Relaxed point defects in Sr3Ge2Si2Te (I-42m)

Each is one defect in a periodic cell, named by the atoms that it adds and removes. Nearby atoms may have rearranged, and its site needn't be the most stable one. Unless it was free, the lattice is the bulk crystal's, which may come from another functional.

One Te vacancy (Ge16Si16Sr24Te7), relaxed in r2SCAN+rVV10:
63
Lattice="-8.5364 -8.5364 0 0 -17.0728 0 -17.0728 -17.0728 12.5712" pbc="T T T"
Sr -8.536 -12.805 0.011
Sr -4.268 -8.536 0.014
Sr -8.536 -21.341 0.094
Si -5.215 -20.505 0.84
Si -3.322 -13.641 0.84
Si -5.104 -11.907 0.836
Si -3.433 -5.166 0.836
Ge -9.493 -26.518 0.872
Ge -7.637 -24.619 0.868
Ge -9.436 -18.063 0.868
Ge -7.579 -16.164 0.872
Sr -11.389 -28.458 3.133
Sr -9.967 -24.026 3.137
Sr -5.852 -22.772 3.149
Sr -11.221 -19.91 3.149
Sr -7.106 -18.656 3.137
Te -4.268 -17.073 3.134
Sr -5.683 -14.224 3.133
Te -8.536 -12.805 3.143
Te -12.805 -17.073 3.152
Sr -9.956 -15.658 3.152
Sr -7.117 -9.952 3.152
Ge -13.794 -28.978 5.418
Si -9.434 -26.445 5.45
Si -7.7 -24.662 5.446
Ge -11.815 -22.24 5.418
Ge -13.713 -20.384 5.413
Si -9.373 -18.019 5.446
Si -7.638 -16.237 5.45
Ge -11.896 -13.762 5.413
Sr -8.536 -21.341 6.191
Sr -12.805 -25.609 6.272
Sr -12.805 -17.073 6.289
Sr -8.536 -12.805 6.275
Si -17.962 -33.248 7.098
Ge -11.884 -28.936 7.097
Si -16.183 -26.506 7.098
Si -17.963 -24.768 7.052
Ge -13.725 -22.283 7.097
Ge -11.867 -20.389 7.137
Si -16.182 -17.914 7.052
Ge -13.743 -13.757 7.137
Sr -18.496 -35.559 9.405
Sr -15.64 -32.704 9.431
Sr -19.9 -31.31 9.426
Te -17.073 -29.877 9.428
Sr -14.246 -28.445 9.426
Sr -18.505 -27.05 9.431
Te -21.341 -25.609 9.436
Te -12.805 -25.609 9.421
Sr -15.65 -24.196 9.405
Te -17.073 -21.341 9.428
Sr -19.928 -22.764 9.452
Sr -14.218 -19.918 9.452
Ge -18.025 -33.208 11.72
Ge -16.121 -26.547 11.72
Si -22.238 -39.303 11.759
Si -20.5 -37.523 11.804
Si -22.182 -30.768 11.804
Si -20.444 -28.988 11.759
Ge -18.015 -24.688 11.759
Ge -16.131 -17.994 11.759
Sr -21.341 -34.146 12.568
